Relaxed structures: CsLuTe2

In CsLuTe2, every Cs atom was replaced by Na, K or Rb. Each began in the structure of CsLuTe2, and the atoms and the lattice relaxed within its symmetry.

CsLuTe2 (R-3m), relaxed in LDA (GPAW):
{"group": "R-3m", "cell": {"a": 4.331, "c": 25.896}, "sites": [["Cs", "3a", 0, 0, 0], ["Lu", "3b", 0, 0, 0.5], ["Te", "6c", 0, 0, 0.2299]]}

CsLuTe2 (R-3m), relaxed in AM05 (SIESTA):
{"group": "R-3m", "cell": {"a": 4.416, "c": 26.203}, "sites": [["Cs", "3a", 0, 0, 0], ["Lu", "3b", 0, 0, 0.5], ["Te", "6c", 0, 0, 0.2294]]}

NaLuTe2 (R-3m), relaxed in LDA (GPAW):
{"group": "R-3m", "cell": {"a": 4.234, "c": 21.891}, "sites": [["Lu", "3b", 0, 0, 0.5], ["Na", "3a", 0, 0, 0], ["Te", "6c", 0, 0, 0.2439]]}

NaLuTe2 (R-3m), relaxed in AM05 (SIESTA):
{"group": "R-3m", "cell": {"a": 4.296, "c": 22.539}, "sites": [["Lu", "3b", 0, 0, 0.5], ["Na", "3a", 0, 0, 0], ["Te", "6c", 0, 0, 0.2424]]}

KLuTe2 (R-3m), relaxed in r2SCAN (our DFT code):
{"group": "R-3m", "cell": {"a": 4.416, "c": 24.481}, "sites": [["K", "3a", 0, 0, 0], ["Lu", "3b", 0, 0, 0.5], ["Te", "6c", 0, 0, 0.2352]]}

KLuTe2 (R-3m), relaxed in LDA (GPAW):
{"group": "R-3m", "cell": {"a": 4.289, "c": 23.767}, "sites": [["K", "3a", 0, 0, 0], ["Lu", "3b", 0, 0, 0.5], ["Te", "6c", 0, 0, 0.2365]]}

KLuTe2 (R-3m), relaxed in AM05 (SIESTA):
{"group": "R-3m", "cell": {"a": 4.361, "c": 24.442}, "sites": [["K", "3a", 0, 0, 0], ["Lu", "3b", 0, 0, 0.5], ["Te", "6c", 0, 0, 0.2351]]}

RbLuTe2 (R-3m), relaxed in r2SCAN (our DFT code):
{"group": "R-3m", "cell": {"a": 4.443, "c": 25.46}, "sites": [["Lu", "3b", 0, 0, 0.5], ["Rb", "3a", 0, 0, 0], ["Te", "6c", 0, 0, 0.2321]]}

RbLuTe2 (R-3m), relaxed in LDA (GPAW):
{"group": "R-3m", "cell": {"a": 4.314, "c": 24.736}, "sites": [["Lu", "3b", 0, 0, 0.5], ["Rb", "3a", 0, 0, 0], ["Te", "6c", 0, 0, 0.2332]]}

RbLuTe2 (R-3m), relaxed in AM05 (SIESTA):
{"group": "R-3m", "cell": {"a": 4.394, "c": 25.246}, "sites": [["Lu", "3b", 0, 0, 0.5], ["Rb", "3a", 0, 0, 0], ["Te", "6c", 0, 0, 0.2323]]}

RbLuTe2 (R-3m), held on the lattice of CsLuTe2, relaxed in r2SCAN (our DFT code):
{"group": "R-3m", "cell": {"a": 4.464, "c": 26.679}, "sites": [["Lu", "3b", 0, 0, 0.5], ["Rb", "3a", 0, 0, 0], ["Te", "6c", 0, 0, 0.2302]]}

RbLuTe2 (R-3m), held on the lattice of CsLuTe2, relaxed in PBEsol (our DFT code):
{"group": "R-3m", "cell": {"a": 4.395, "c": 26.243}, "sites": [["Lu", "3b", 0, 0, 0.5], ["Rb", "3a", 0, 0, 0], ["Te", "6c", 0, 0, 0.2309]]}

RbLuTe2 (R-3m), held on the lattice of CsLuTe2, relaxed in LDA (GPAW):
{"group": "R-3m", "cell": {"a": 4.33, "c": 25.897}, "sites": [["Lu", "3b", 0, 0, 0.5], ["Rb", "3a", 0, 0, 0], ["Te", "6c", 0, 0, 0.2315]]}

RbLuTe2 (R-3m), held on the lattice of CsLuTe2, relaxed in AM05 (SIESTA):
{"group": "R-3m", "cell": {"a": 4.416, "c": 26.202}, "sites": [["Lu", "3b", 0, 0, 0.5], ["Rb", "3a", 0, 0, 0], ["Te", "6c", 0, 0, 0.2308]]}
